Relaxed point defects in GeNaAc3Te3 (I4132)

Each is one defect in a periodic cell, named by the atoms that it adds and removes. Nearby atoms may have rearranged, and its site needn't be the most stable one. Unless it was free, the lattice is the bulk crystal's, which may come from another functional.

One Te vacancy (Ac24Ge8Na8Te23, charge +2), loosely relaxed in r2SCAN+rVV10:
63
Lattice="0 0 -13.2415 0 13.2415 0 13.2415 0 0" pbc="T T T"
Ac 4.883 1.664 -11.674
Te 1.709 8.233 -11.674
Te 8.279 1.625 -11.558
Ge 1.659 1.693 -11.623
Ac 11.677 1.738 -11.597
Te 4.939 5.025 -11.579
Ac 8.359 4.97 -11.637
Ge 11.616 4.967 -11.609
Na 4.991 8.29 -11.576
Te 8.242 8.314 -11.601
Te 5.013 11.555 -11.597
Na 8.292 11.592 -11.572
Te 11.566 11.586 -11.646
Ac 1.557 4.861 -11.452
Ac 11.592 8.193 -11.491
Ac 1.665 11.653 -11.469
Ac 1.652 1.535 -8.346
Na 8.271 1.639 -8.284
Te 4.994 1.713 -8.278
Te 8.233 4.92 -8.277
Na 4.987 4.978 -8.27
Ac 11.575 5.069 -8.343
Te 4.962 8.236 -8.317
Ge 11.593 8.273 -8.28
Ac 1.561 8.381 -8.279
Ac 11.676 11.503 -8.284
Ge 1.658 11.59 -8.281
Te 8.28 11.63 -8.322
Te 11.548 1.666 -8.247
Te 1.71 4.962 -8.245
Ac 8.368 8.283 -8.199
Ac 4.882 11.592 -8.193
Na 1.67 4.97 -5.181
Ac 11.491 8.282 -5.064
Ac 1.756 11.585 -5.073
Te 8.318 1.668 -5.006
Na 11.601 1.651 -4.984
Te 4.898 4.968 -4.955
Ge 8.277 8.276 -4.967
Ac 5.067 8.374 -4.972
Ac 8.191 11.508 -4.975
Ge 4.964 11.588 -4.962
Ac 4.968 1.556 -4.883
Te 1.611 1.738 -4.926
Te 11.667 4.921 -4.924
Ac 8.282 5.072 -4.913
Te 1.661 8.208 -4.905
Te 11.596 11.628 -4.927
Ac 8.279 8.222 -1.763
Ac 4.983 11.652 -1.76
Te 11.619 1.646 -1.718
Ge 4.945 1.675 -1.658
Ac 8.2 1.704 -1.661
Ge 8.278 4.961 -1.652
Te 11.66 8.262 -1.66
Na 1.641 8.485 -1.678
Te 1.607 11.55 -1.653
Na 11.573 11.568 -1.669
Ac 5.196 4.856 -1.647
Ac 11.362 4.958 -1.551
Te 4.892 8.232 -1.611
Te 8.325 11.586 -1.611
Ac 1.763 1.518 -1.55

One Ge vacancy (Ac24Ge7Na8Te24, charge +4), loosely relaxed in r2SCAN+rVV10:
63
Lattice="0 0 -13.2415 0 13.2415 0 13.2415 0 0" pbc="T T T"
Ac 5.087 1.629 -11.7
Ac 8.319 5.033 -11.695
Te 11.632 11.649 -11.651
Ac 11.464 1.768 -11.562
Ge 11.641 4.91 -11.59
Ac 1.54 5.104 -11.614
Te 1.697 8.276 -11.628
Na 5.004 8.256 -11.573
Te 8.22 8.332 -11.59
Na 8.296 11.546 -11.601
Te 4.968 11.584 -11.586
Te 8.274 1.613 -11.547
Te 4.904 4.921 -11.524
Ac 11.525 8.231 -11.482
Ac 1.681 11.444 -11.475
Te 4.915 1.72 -8.339
Te 11.582 1.655 -8.273
Te 1.716 4.905 -8.325
Te 8.24 4.922 -8.302
Na 4.982 4.987 -8.253
Ac 11.577 5.068 -8.339
Te 4.938 8.244 -8.319
Ge 11.601 8.276 -8.293
Ac 11.643 11.487 -8.274
Ge 1.652 11.647 -8.335
Te 8.271 11.648 -8.338
Na 8.255 1.67 -8.237
Ac 1.546 8.322 -8.217
Ac 8.344 8.281 -8.174
Ac 4.901 11.582 -8.177
Ac 1.625 1.544 -8.145
Te 1.611 1.7 -4.968
Te 8.329 1.658 -5.024
Te 4.917 4.943 -4.999
Te 11.643 4.91 -4.969
Na 1.665 5.007 -4.99
Ge 8.274 8.278 -4.967
Ac 11.478 8.278 -5.038
Ac 5.068 8.35 -4.963
Ac 1.759 11.525 -5.009
Ac 8.2 11.485 -4.971
Ge 4.945 11.606 -4.966
Ac 5.028 1.551 -4.921
Na 11.546 1.645 -4.944
Ac 8.274 5.073 -4.895
Te 1.652 8.224 -4.91
Te 11.608 11.634 -4.935
Ac 1.768 1.684 -1.783
Ac 8.272 8.205 -1.763
Ac 4.97 11.649 -1.758
Ac 8.229 1.764 -1.725
Ac 5.066 4.909 -1.662
Te 1.654 4.971 -1.661
Na 1.64 8.296 -1.694
Na 11.561 11.564 -1.68
Te 11.645 1.596 -1.613
Ge 4.907 1.659 -1.6
Ge 8.276 4.951 -1.641
Ac 11.485 4.976 -1.597
Te 4.904 8.281 -1.595
Te 11.629 8.312 -1.633
Te 1.593 11.638 -1.594
Te 8.31 11.614 -1.612

One Ge vacancy (Ac24Ge7Na8Te24, charge +2), loosely relaxed in r2SCAN+rVV10:
63
Lattice="0 0 -13.2415 0 13.2415 0 13.2415 0 0" pbc="T T T"
Ac 4.953 1.652 -11.713
Ac 8.347 4.993 -11.688
Ac 11.599 1.781 -11.586
Ge 11.613 4.941 -11.589
Ac 1.531 4.954 -11.593
Te 1.703 8.277 -11.633
Na 4.989 8.272 -11.577
Te 8.233 8.319 -11.587
Te 4.972 11.582 -11.587
Na 8.28 11.563 -11.595
Te 11.58 11.622 -11.64
Te 8.276 1.607 -11.54
Te 4.934 4.972 -11.533
Ac 11.558 8.205 -11.488
Ac 1.659 11.599 -11.465
Ac 11.575 5.065 -8.361
Ac 1.649 1.533 -8.291
Te 4.966 1.704 -8.311
Na 8.27 1.668 -8.254
Te 11.579 1.656 -8.272
Te 1.7 4.933 -8.275
Te 8.231 4.925 -8.289
Na 4.953 4.962 -8.26
Te 4.95 8.236 -8.319
Ge 11.59 8.277 -8.282
Ac 11.665 11.491 -8.272
Ge 1.652 11.616 -8.304
Te 8.273 11.638 -8.328
Ac 1.553 8.349 -8.248
Ac 8.351 8.274 -8.183
Ac 4.88 11.578 -8.182
Te 1.607 1.705 -4.968
Te 8.318 1.657 -5.011
Na 11.562 1.654 -4.965
Te 11.635 4.92 -4.968
Na 1.66 4.989 -4.978
Te 4.919 4.955 -5.002
Ge 8.275 8.276 -4.967
Ac 11.489 8.286 -5.044
Ac 5.059 8.356 -4.97
Ac 8.196 11.492 -4.963
Ac 1.754 11.558 -5.035
Ge 4.959 11.594 -4.966
Ac 4.994 1.557 -4.895
Ac 8.268 5.063 -4.889
Te 1.654 8.234 -4.924
Te 11.596 11.635 -4.93
Ac 8.28 8.2 -1.753
Ac 4.97 11.671 -1.754
Te 11.618 1.61 -1.666
Ac 8.203 1.757 -1.684
Ac 5.062 4.886 -1.662
Te 1.655 4.973 -1.665
Ge 8.277 4.963 -1.652
Na 1.646 8.282 -1.679
Na 11.562 11.586 -1.665
Ac 1.78 1.662 -1.643
Ge 4.938 1.658 -1.631
Ac 11.491 4.979 -1.575
Te 4.915 8.279 -1.605
Te 11.63 8.318 -1.646
Te 1.601 11.589 -1.623
Te 8.311 11.601 -1.612

One Ge vacancy (Ac24Ge7Na8Te24, charge +3, atomic moments summing to 0.2 μB), loosely relaxed in r2SCAN+rVV10:
63
Lattice="0 0 -13.2415 0 13.2415 0 13.2415 0 0" pbc="T T T"
Ac 5.036 1.643 -11.717
Ac 8.333 5.023 -11.697
Ac 11.514 1.786 -11.573
Ge 11.623 4.93 -11.589
Ac 1.526 5.036 -11.602
Te 1.697 8.275 -11.629
Na 4.996 8.261 -11.577
Te 8.22 8.333 -11.589
Te 4.967 11.586 -11.587
Na 8.291 11.556 -11.598
Te 11.611 11.64 -11.641
Te 8.275 1.614 -11.545
Te 4.914 4.944 -11.537
Ac 11.528 8.218 -11.48
Ac 1.669 11.513 -11.459
Te 4.937 1.708 -8.329
Te 11.583 1.656 -8.275
Te 1.704 4.915 -8.304
Te 8.234 4.923 -8.3
Na 4.98 4.984 -8.258
Ac 11.571 5.073 -8.35
Te 4.943 8.238 -8.321
Ge 11.595 8.278 -8.288
Ac 11.656 11.484 -8.268
Ge 1.653 11.627 -8.315
Te 8.272 11.642 -8.331
Ac 1.637 1.528 -8.203
Na 8.258 1.667 -8.244
Ac 1.545 8.336 -8.22
Ac 8.35 8.279 -8.175
Ac 4.89 11.576 -8.173
Te 1.61 1.698 -4.965
Te 8.329 1.658 -5.022
Te 4.917 4.946 -5.006
Te 11.639 4.913 -4.969
Na 1.662 4.998 -4.985
Ge 8.274 8.278 -4.967
Ac 11.479 8.278 -5.043
Ac 5.067 8.354 -4.966
Ac 1.76 11.532 -5.024
Ac 8.197 11.486 -4.969
Ge 4.952 11.599 -4.966
Ac 5.02 1.549 -4.907
Na 11.554 1.647 -4.949
Ac 8.274 5.073 -4.891
Te 1.652 8.223 -4.91
Te 11.605 11.634 -4.929
Ac 8.274 8.201 -1.762
Ac 4.976 11.661 -1.762
Ac 1.782 1.672 -1.725
Ac 8.214 1.766 -1.713
Ac 5.069 4.897 -1.669
Te 1.655 4.97 -1.659
Na 1.643 8.293 -1.687
Na 11.565 11.569 -1.676
Te 11.635 1.605 -1.634
Ge 4.925 1.659 -1.619
Ge 8.274 4.958 -1.647
Ac 11.48 4.98 -1.586
Te 4.909 8.28 -1.602
Te 11.629 8.317 -1.634
Te 1.602 11.616 -1.603
Te 8.314 11.61 -1.612

One Ac vacancy (Ac23Ge8Na8Te24, charge -3), relaxed in r2SCAN+rVV10:
63
Lattice="0 0 -13.2415 0 13.2415 0 13.2415 0 0" pbc="T T T"
Ge 1.663 1.66 -11.759
Ac 8.392 4.955 -11.661
Te 1.695 8.272 -11.661
Te 8.276 1.626 -11.587
Ac 4.795 1.669 -11.615
Te 4.984 5.028 -11.554
Ge 11.584 4.97 -11.584
Na 4.944 8.292 -11.568
Te 8.244 8.32 -11.598
Te 5.013 11.55 -11.599
Na 8.277 11.611 -11.57
Te 11.542 11.581 -11.628
Ac 11.759 1.744 -11.513
Ac 1.579 4.798 -11.514
Ac 11.613 8.171 -11.461
Ac 1.656 11.767 -11.41
Na 8.266 1.64 -8.3
Te 11.415 1.649 -8.251
Te 5.117 1.685 -8.288
Na 4.907 4.898 -8.28
Te 8.232 4.948 -8.272
Ac 11.645 4.987 -8.342
Te 5.002 8.24 -8.31
Ac 1.591 8.323 -8.28
Ge 11.568 8.264 -8.268
Ge 1.645 11.42 -8.279
Te 8.268 11.594 -8.315
Ac 11.758 11.569 -8.265
Te 1.682 4.965 -8.237
Ac 8.399 8.281 -8.192
Ac 4.792 11.66 -8.196
Ac 11.506 8.288 -5.08
Ac 1.726 11.658 -5.139
Ac 4.896 1.594 -4.952
Te 1.615 1.695 -4.966
Te 8.31 1.668 -4.993
Na 11.66 1.672 -5.026
Na 1.641 4.912 -5.01
Te 4.922 5 -5.002
Ge 8.274 8.282 -4.957
Ac 5.042 8.404 -4.98
Ac 8.158 11.517 -4.984
Ge 4.965 11.591 -4.966
Te 11.609 4.939 -4.935
Ac 8.267 5.059 -4.877
Te 1.652 8.249 -4.9
Te 11.565 11.628 -4.906
Ac 8.275 8.182 -1.755
Ac 4.938 11.72 -1.766
Te 11.548 1.627 -1.69
Ge 4.984 1.669 -1.677
Ac 8.151 1.745 -1.659
Ac 5.042 4.856 -1.653
Te 1.651 5.037 -1.685
Ge 8.273 4.98 -1.655
Na 1.652 8.286 -1.652
Te 1.614 11.518 -1.664
Ac 1.724 1.655 -1.612
Te 4.933 8.287 -1.616
Te 11.614 8.321 -1.649
Te 8.31 11.584 -1.62
Na 11.605 11.606 -1.639
Ac 11.505 4.96 -1.529

One Ac vacancy (Ac23Ge8Na8Te24, charge -1), relaxed in r2SCAN+rVV10:
63
Lattice="0 0 -13.2415 0 13.2415 0 13.2415 0 0" pbc="T T T"
Ge 1.683 1.533 -11.68
Ac 8.382 4.96 -11.66
Te 1.696 8.222 -11.666
Te 11.538 11.573 -11.656
Ac 4.897 1.631 -11.611
Te 8.287 1.605 -11.574
Ge 11.598 4.951 -11.572
Na 4.97 8.256 -11.57
Te 8.239 8.308 -11.591
Te 5.007 11.519 -11.606
Ac 1.652 11.608 -11.57
Na 8.272 11.577 -11.601
Ac 11.677 1.728 -11.503
Ac 1.572 4.847 -11.503
Te 4.975 4.992 -11.53
Ac 11.586 8.167 -11.473
Ge 1.612 11.497 -8.402
Te 5.098 1.702 -8.278
Na 8.279 1.668 -8.274
Na 4.938 4.929 -8.261
Te 8.252 4.955 -8.266
Ac 11.646 5 -8.329
Te 4.979 8.278 -8.316
Ge 11.584 8.31 -8.274
Ac 1.573 8.372 -8.294
Te 8.251 11.606 -8.33
Ac 11.649 11.573 -8.302
Te 11.459 1.668 -8.238
Te 1.716 5.051 -8.231
Ac 8.385 8.276 -8.185
Ac 4.865 11.676 -8.21
Ac 11.494 8.306 -5.065
Ac 1.732 11.675 -5.087
Te 8.304 1.672 -4.981
Na 11.627 1.68 -5.005
Na 1.655 4.935 -4.998
Te 4.925 5.003 -4.987
Ge 8.275 8.289 -4.963
Ac 5.053 8.401 -4.978
Ac 8.165 11.516 -4.975
Ge 4.948 11.609 -4.987
Ac 4.91 1.607 -4.943
Te 1.6 1.708 -4.88
Te 11.626 4.954 -4.932
Ac 8.273 5.067 -4.87
Te 1.655 8.291 -4.942
Te 11.573 11.648 -4.941
Ac 8.274 8.182 -1.754
Ac 4.957 11.705 -1.773
Te 11.564 1.621 -1.658
Ac 8.162 1.749 -1.664
Na 1.651 8.257 -1.679
Te 11.621 8.323 -1.651
Te 1.601 11.512 -1.71
Na 11.57 11.606 -1.671
Ac 1.733 1.64 -1.565
Ge 4.961 1.662 -1.631
Ac 5.052 4.866 -1.638
Te 1.651 4.998 -1.648
Ge 8.274 4.972 -1.644
Te 4.922 8.284 -1.617
Te 8.305 11.587 -1.627
Ac 11.497 4.964 -1.533

One Ac vacancy (Ac23Ge8Na8Te24, charge -2, atomic moments summing to 0.5 μB), relaxed in r2SCAN+rVV10:
63
Lattice="0 0 -13.2415 0 13.2415 0 13.2415 0 0" pbc="T T T"
Ge 1.661 1.603 -11.715
Ac 8.385 4.964 -11.661
Te 1.691 8.257 -11.663
Te 8.274 1.617 -11.584
Ac 4.844 1.658 -11.616
Ge 11.59 4.963 -11.577
Na 4.948 8.285 -11.566
Te 8.238 8.319 -11.592
Te 5.011 11.544 -11.602
Na 8.277 11.604 -11.574
Te 11.543 11.577 -11.635
Ac 11.706 1.738 -11.509
Ac 1.572 4.833 -11.519
Te 4.976 5.016 -11.543
Ac 11.59 8.17 -11.462
Ac 1.654 11.684 -11.49
Na 8.269 1.645 -8.295
Te 5.111 1.689 -8.285
Na 4.924 4.897 -8.267
Te 8.241 4.948 -8.272
Ac 11.641 4.994 -8.332
Te 4.991 8.257 -8.311
Ge 11.576 8.281 -8.271
Ac 1.579 8.352 -8.278
Ge 1.644 11.461 -8.334
Te 8.268 11.596 -8.318
Ac 11.712 11.567 -8.28
Te 11.427 1.655 -8.248
Te 1.701 4.993 -8.243
Ac 8.395 8.272 -8.187
Ac 4.838 11.665 -8.199
Ac 11.501 8.29 -5.074
Ac 1.737 11.656 -5.108
Te 8.304 1.669 -4.992
Na 11.634 1.677 -5.035
Na 1.645 4.915 -5.014
Te 4.922 5.001 -4.996
Ge 8.274 8.286 -4.957
Ac 5.048 8.406 -4.982
Ac 8.161 11.518 -4.975
Ge 4.958 11.6 -4.973
Ac 4.904 1.6 -4.946
Te 1.604 1.69 -4.938
Te 11.616 4.944 -4.933
Ac 8.273 5.063 -4.875
Te 1.654 8.264 -4.92
Te 11.574 11.635 -4.919
Ac 8.275 8.185 -1.751
Ac 4.958 11.717 -1.77
Te 11.557 1.625 -1.677
Ge 4.972 1.666 -1.655
Ac 8.153 1.75 -1.668
Te 1.652 5.017 -1.673
Ge 8.273 4.978 -1.651
Na 1.651 8.269 -1.668
Te 1.614 11.514 -1.681
Ac 1.73 1.656 -1.584
Ac 5.046 4.861 -1.646
Te 4.929 8.289 -1.615
Te 11.618 8.324 -1.647
Te 8.314 11.588 -1.62
Na 11.6 11.61 -1.649
Ac 11.501 4.961 -1.531

One interstitial Te atom (Ac24Ge8Na8Te25, charge -2), loosely relaxed in r2SCAN+rVV10:
65
Lattice="0 0 -13.2415 0 13.2415 0 13.2415 0 0" pbc="T T T"
Te 7.999 2.054 -11.911
Na 8.075 11.33 -11.843
Te 11.891 11.402 -11.831
Ac 4.818 1.727 -11.714
Ac 8.385 5.113 -11.719
Ge 1.647 1.661 -11.591
Ac 1.551 4.862 -11.599
Ge 11.597 4.974 -11.593
Te 4.945 5.087 -11.553
Te 1.778 8.252 -11.603
Na 4.99 8.301 -11.559
Te 8.278 8.368 -11.568
Te 5.063 11.587 -11.568
Ac 11.604 1.704 -11.535
Ac 11.661 8.174 -11.493
Ac 1.755 11.685 -11.467
Te 9.418 13.118 -10.065
Ac 1.726 1.565 -8.38
Ac 11.638 5.075 -8.379
Te 5.064 1.668 -8.287
Na 4.986 4.943 -8.296
Te 8.264 4.857 -8.29
Te 1.752 4.985 -8.252
Te 4.941 8.171 -8.298
Ge 11.593 8.27 -8.271
Ac 1.554 8.387 -8.263
Ac 11.603 11.535 -8.326
Ge 1.647 11.588 -8.266
Na 8.202 1.766 -8.14
Te 11.81 1.818 -8.058
Ac 8.378 8.147 -8.146
Ac 4.822 11.533 -8.135
Te 8.006 11.229 -7.913
Te 8.326 1.64 -5.053
Ac 11.501 8.281 -5.068
Ac 1.745 11.587 -5.051
Te 1.634 1.699 -4.957
Te 11.653 4.939 -4.955
Na 1.671 4.954 -4.988
Te 4.944 4.968 -5.009
Ac 5.095 8.388 -4.966
Ac 4.961 1.544 -4.876
Na 11.622 1.675 -4.925
Ac 8.305 5.058 -4.872
Te 1.677 8.233 -4.909
Ge 8.312 8.221 -4.909
Ge 4.934 11.592 -4.906
Te 11.586 11.635 -4.926
Ac 8.185 11.454 -4.84
Ac 8.176 1.8 -1.768
Ac 8.318 8.181 -1.75
Te 11.58 1.602 -1.686
Ge 4.932 1.669 -1.708
Te 1.673 5.01 -1.711
Ge 8.31 5.024 -1.713
Te 11.664 8.298 -1.672
Te 1.647 11.547 -1.664
Na 11.637 11.569 -1.697
Ac 4.962 11.711 -1.736
Ac 1.745 1.649 -1.554
Ac 5.092 4.873 -1.647
Ac 11.496 4.959 -1.556
Na 1.679 8.296 -1.627
Te 4.954 8.289 -1.606
Te 8.344 11.613 -1.575

One interstitial Ge atom (Ac24Ge9Na8Te24, charge +2), relaxed in r2SCAN+rVV10:
65
Lattice="0 0 -13.2415 0 13.2415 0 13.2415 0 0" pbc="T T T"
Ac 2.067 11.198 -11.906
Ac 4.929 1.579 -11.668
Ac 8.31 4.991 -11.652
Te 1.721 8.023 -11.656
Te 5.237 11.486 -11.65
Te 11.807 11.533 -11.706
Ge 1.655 1.4 -11.558
Na 5.047 8.153 -11.583
Te 8.264 8.344 -11.581
Na 8.398 11.599 -11.619
Te 8.248 1.619 -11.502
Ac 1.483 4.728 -11.542
Te 4.902 4.915 -11.507
Ge 11.566 4.947 -11.527
Ac 11.577 8.121 -11.478
Ac 11.558 1.785 -11.425
Ge 0.382 13.05 -10.124
Ge 1.669 11.602 -8.523
Te 8.271 11.692 -8.352
Te 4.918 1.743 -8.256
Te 8.168 4.99 -8.258
Ac 11.512 5.119 -8.299
Te 4.922 8.297 -8.337
Ge 11.564 8.35 -8.269
Ac 1.512 8.356 -8.316
Ac 4.948 11.644 -8.253
Ac 11.59 11.581 -8.26
Na 8.194 1.751 -8.214
Te 1.668 5.038 -8.196
Na 4.95 5.019 -8.249
Ac 8.344 8.317 -8.175
Ac 1.582 1.783 -8.132
Te 11.39 1.828 -8.01
Ac 1.742 11.618 -5.166
Ge 4.931 11.628 -5.058
Te 8.278 1.694 -4.961
Te 4.888 4.996 -4.977
Te 1.639 8.302 -5
Ge 8.255 8.325 -4.961
Ac 11.469 8.326 -5.039
Ac 5.05 8.387 -4.992
Ac 8.197 11.53 -4.982
Ac 4.966 1.612 -4.857
Te 1.579 1.716 -4.876
Na 1.629 5.034 -4.889
Te 11.617 4.994 -4.901
Te 11.601 11.686 -4.942
Na 11.516 1.725 -4.832
Ac 8.252 5.095 -4.849
Te 1.63 11.482 -1.851
Ac 5.036 11.692 -1.858
Na 1.633 8.146 -1.762
Ac 8.264 8.198 -1.744
Na 11.594 11.608 -1.747
Ac 1.715 1.576 -1.563
Ge 4.918 1.642 -1.614
Te 11.563 1.612 -1.571
Ac 8.175 1.777 -1.632
Te 1.621 4.908 -1.622
Ac 5.023 4.878 -1.626
Ge 8.241 4.98 -1.617
Te 4.892 8.293 -1.617
Te 11.623 8.331 -1.627
Te 8.359 11.61 -1.633
Ac 11.454 4.965 -1.53

One interstitial Ge atom (Ac24Ge9Na8Te24, charge +4), loosely relaxed in r2SCAN+rVV10:
65
Lattice="0 0 -13.2415 0 13.2415 0 13.2415 0 0" pbc="T T T"
Ac 1.511 11.395 -11.851
Ac 5.017 1.679 -11.774
Ac 8.368 4.982 -11.733
Te 1.705 8.21 -11.657
Na 8.246 11.556 -11.671
Te 11.494 11.577 -11.728
Te 8.281 1.6 -11.563
Ac 11.569 1.733 -11.551
Ac 1.604 4.933 -11.564
Ge 11.667 4.907 -11.595
Te 4.985 4.985 -11.557
Na 5.002 8.241 -11.642
Ac 11.537 8.164 -11.564
Te 8.228 8.315 -11.631
Te 4.926 11.535 -11.641
Ge 1.657 1.609 -11.396
Ge 2.729 0.187 -9.797
Ac 11.499 5.173 -8.396
Te 4.918 8.264 -8.378
Ac 11.541 11.555 -8.39
Te 8.25 11.683 -8.39
Ge 1.635 11.807 -8.395
Te 4.706 1.698 -8.322
Na 8.154 1.718 -8.293
Te 8.186 4.953 -8.324
Na 4.977 5.059 -8.311
Ac 1.533 8.442 -8.322
Ge 11.599 8.378 -8.344
Te 11.328 1.713 -8.217
Te 1.696 5.181 -8.229
Ac 8.326 8.298 -8.23
Ac 4.99 11.538 -8.18
Ac 1.236 2.065 -7.854
Te 8.28 1.666 -5.053
Te 4.917 4.942 -5.052
Ac 11.49 8.31 -5.094
Ac 1.795 11.614 -5.062
Te 11.638 11.672 -5.063
Te 11.667 4.933 -5.018
Te 1.657 8.316 -5.015
Ac 5.067 8.346 -5.009
Ge 8.277 8.298 -5.027
Ac 8.224 11.501 -5
Ge 4.958 11.607 -5.034
Ac 4.982 1.57 -4.85
Na 11.481 1.675 -4.878
Na 1.674 5.105 -4.86
Ac 8.289 5.072 -4.908
Te 1.591 1.71 -4.741
Na 1.666 8.225 -1.76
Ac 8.294 8.191 -1.798
Te 1.615 11.564 -1.798
Na 11.555 11.592 -1.781
Ac 5.021 11.667 -1.799
Ge 4.956 1.645 -1.656
Ac 8.244 1.764 -1.708
Ac 5.097 4.912 -1.681
Ge 8.303 4.962 -1.683
Te 4.917 8.293 -1.661
Te 11.659 8.32 -1.7
Te 8.334 11.602 -1.67
Te 11.641 1.598 -1.639
Te 1.692 4.975 -1.639
Ac 11.525 4.96 -1.615
Ac 1.798 1.669 -1.501

One interstitial Ge atom (Ac24Ge9Na8Te24, charge -2), relaxed in r2SCAN+rVV10:
65
Lattice="0 0 -13.2415 0 13.2415 0 13.2415 0 0" pbc="T T T"
Ac 4.864 1.662 -11.654
Ac 8.393 4.971 -11.713
Ac 11.705 1.774 -11.571
Na 4.958 8.247 -11.568
Te 8.245 8.336 -11.565
Na 8.284 11.606 -11.565
Te 11.541 11.581 -11.605
Ge 1.657 1.594 -11.474
Te 8.285 1.616 -11.519
Ac 1.598 4.847 -11.456
Te 5.027 4.992 -11.491
Ge 11.558 4.968 -11.539
Ac 11.607 8.149 -11.495
Te 1.7 8.304 -11.54
Te 5.019 11.533 -11.55
Ac 1.661 11.686 -11.469
Ac 1.654 1.52 -8.366
Ac 11.57 5.053 -8.401
Na 8.267 1.677 -8.256
Te 1.725 4.924 -8.278
Na 5.021 4.95 -8.302
Te 8.243 4.932 -8.265
Te 4.965 8.236 -8.291
Ge 11.591 8.279 -8.263
Ac 1.561 8.407 -8.269
Ge 1.661 11.539 -8.258
Ac 11.691 11.487 -8.263
Te 8.278 11.63 -8.29
Te 11.531 1.648 -8.215
Te 5.012 1.687 -8.231
Ac 8.375 8.268 -8.162
Ac 4.864 11.594 -8.142
Na 1.541 5.543 -5.604
Te 1.538 1.452 -5.096
Te 5.033 5.027 -5.109
Ac 11.464 8.297 -5.056
Te 8.248 1.663 -4.986
Te 11.594 4.967 -5.017
Ac 1.756 11.545 -5.021
Na 11.557 1.678 -4.943
Te 1.648 8.303 -4.863
Ge 8.281 8.301 -4.949
Ac 5.087 8.391 -4.939
Ac 8.168 11.509 -4.933
Ge 4.974 11.602 -4.938
Te 11.572 11.633 -4.91
Ac 4.857 1.624 -4.801
Ac 8.291 5.063 -4.819
Te 1.852 4.22 -3.258
Te 11.565 1.586 -1.674
Ac 8.278 8.137 -1.729
Te 11.622 8.333 -1.655
Ac 4.972 11.693 -1.715
Ge 4.978 1.617 -1.596
Ac 8.156 1.796 -1.634
Ac 4.83 4.863 -1.64
Ac 11.724 4.949 -1.563
Ge 8.305 4.969 -1.632
Te 4.926 8.282 -1.601
Te 1.624 11.498 -1.618
Te 8.325 11.591 -1.59
Na 11.593 11.573 -1.631
Na 1.648 8.248 -1.529
Ac 1.732 1.636 -1.448
Ge 1.647 5.239 -0.999

One interstitial Ge atom (Ac24Ge9Na8Te24, charge +3, atomic moments summing to 0.5 μB), loosely relaxed in r2SCAN+rVV10:
65
Lattice="0 0 -13.2415 0 13.2415 0 13.2415 0 0" pbc="T T T"
Ac 2.073 11.161 -11.93
Ac 4.946 1.592 -11.651
Ac 8.296 4.995 -11.656
Te 11.815 11.566 -11.67
Ac 1.495 4.748 -11.558
Te 1.711 8.015 -11.645
Na 5.049 8.151 -11.582
Te 8.262 8.345 -11.579
Te 5.232 11.496 -11.636
Na 8.391 11.599 -11.617
Ge 1.641 1.407 -11.545
Te 8.246 1.618 -11.498
Ac 11.531 1.806 -11.493
Te 4.898 4.917 -11.502
Ge 11.572 4.949 -11.532
Ac 11.565 8.129 -11.483
Ge 0.43 13.042 -10.13
Ge 1.655 11.618 -8.513
Te 4.953 1.757 -8.25
Te 8.176 4.982 -8.258
Ac 11.502 5.105 -8.301
Ac 1.508 8.339 -8.3
Te 4.905 8.325 -8.339
Ge 11.567 8.344 -8.271
Te 8.267 11.691 -8.347
Na 8.228 1.743 -8.203
Te 1.664 5.041 -8.209
Na 4.954 5.037 -8.246
Ac 8.321 8.309 -8.174
Ac 11.559 11.531 -8.233
Ac 4.959 11.657 -8.235
Ac 1.649 1.807 -8.113
Te 11.465 1.769 -8.087
Ac 1.748 11.607 -5.14
Ge 4.929 11.63 -5.054
Te 8.278 1.694 -4.96
Te 4.886 4.993 -4.975
Te 1.637 8.297 -4.997
Ge 8.256 8.325 -4.966
Ac 11.466 8.315 -5.022
Ac 5.046 8.387 -4.988
Ac 8.194 11.531 -4.969
Te 1.575 1.705 -4.881
Na 11.51 1.725 -4.869
Na 1.629 5.029 -4.891
Te 11.617 4.983 -4.918
Te 11.603 11.683 -4.939
Ac 4.971 1.612 -4.848
Ac 8.251 5.096 -4.848
Ac 5.042 11.684 -1.856
Na 1.629 8.144 -1.765
Te 1.618 11.491 -1.848
Ac 8.261 8.2 -1.742
Na 11.583 11.609 -1.742
Ac 1.696 1.59 -1.586
Ge 4.888 1.638 -1.591
Te 11.557 1.613 -1.6
Ac 8.17 1.779 -1.634
Te 1.615 4.911 -1.627
Ac 5.017 4.888 -1.619
Ge 8.238 4.978 -1.617
Ac 11.448 4.97 -1.55
Te 4.885 8.297 -1.611
Te 11.623 8.337 -1.618
Te 8.355 11.613 -1.625
